Orthorhombic CsAsCl4 from first principles

This crystal was modelled from CsScI4 (Cmmm; itself a randomly generated crystal) by replacing Sc by As, then replacing I by Cl.

How was it computed?
Structure relaxed by r2SCAN in the program VASP. Also run on that structure: the hybrid HSE06@PBE (GPAW). Relaxed separately: PBEsol (VASP) and the machine-learned potential PET-OMAD-S.

Computing times, on virtual CPUs of a shared Intel Xeon server
Method | k-points | One run
r2SCAN (VASP) | 3×3×6 | not given
r2SCAN (GPAW) | 3×3×6 | 74 s on 2 CPUs
PBEsol (VASP) | 3×3×6 | not given
HSE06@PBE (GPAW) | 2×2×4 | 42 s on 2 CPUs
PET-OMAD-S | n/a | under 1 s on 1 CPU
One run is the wall time to compute the 6-atom cell from scratch, at fixed geometry with those k-points, plus any analysis of its bands, orbitals and charges, which differs between methods.

A machine-learned potential finds that this structure, once disturbed, distorts and gains at least 108 meV per atom.

Where are the atoms?
The crystal is orthorhombic (Cmmm). Its primitive cell in extended XYZ format, in Å:
6
Lattice="5.1602 -5.2025 0 5.1602 5.2025 0 0 0 3.9041" pbc="T T T"
As 5.16 0 0
Cl 2.735 0 0
Cl 5.16 -1.692 1.952
Cl 5.16 1.692 1.952
Cl 7.585 0 0
Cs 0 0 1.952

As has 6 Cl at 2.42 to 2.58 Å.

What does the calculation predict?
Property | Method and value
Band gap (eV) | r2SCAN gives 2.20, HSE06@PBE gives 2.88, PBEsol gives 1.95
Formation energy (eV/atom) | r2SCAN gives −1.164, PBEsol gives −1.088, PET-OMAD-S gives −1.079
Volume per atom (Å³) | r2SCAN gives 34.94, PBEsol gives 34.05, PET-OMAD-S gives 34.15
Long-wavelength refractive index | PBEsol gives 1.86
Highest TO phonon at Γ (cm⁻¹) | PBEsol gives 273, PET-OMAD-S gives 273

In r2SCAN the gap is indirect; the valence edge is mainly Cl p; the conduction edge is mainly As p and Cl p.

What is known of its stability?
At 0 K, PBEsol finds it unstable, with imaginary vibration at the zone centre (down to 136i cm⁻¹).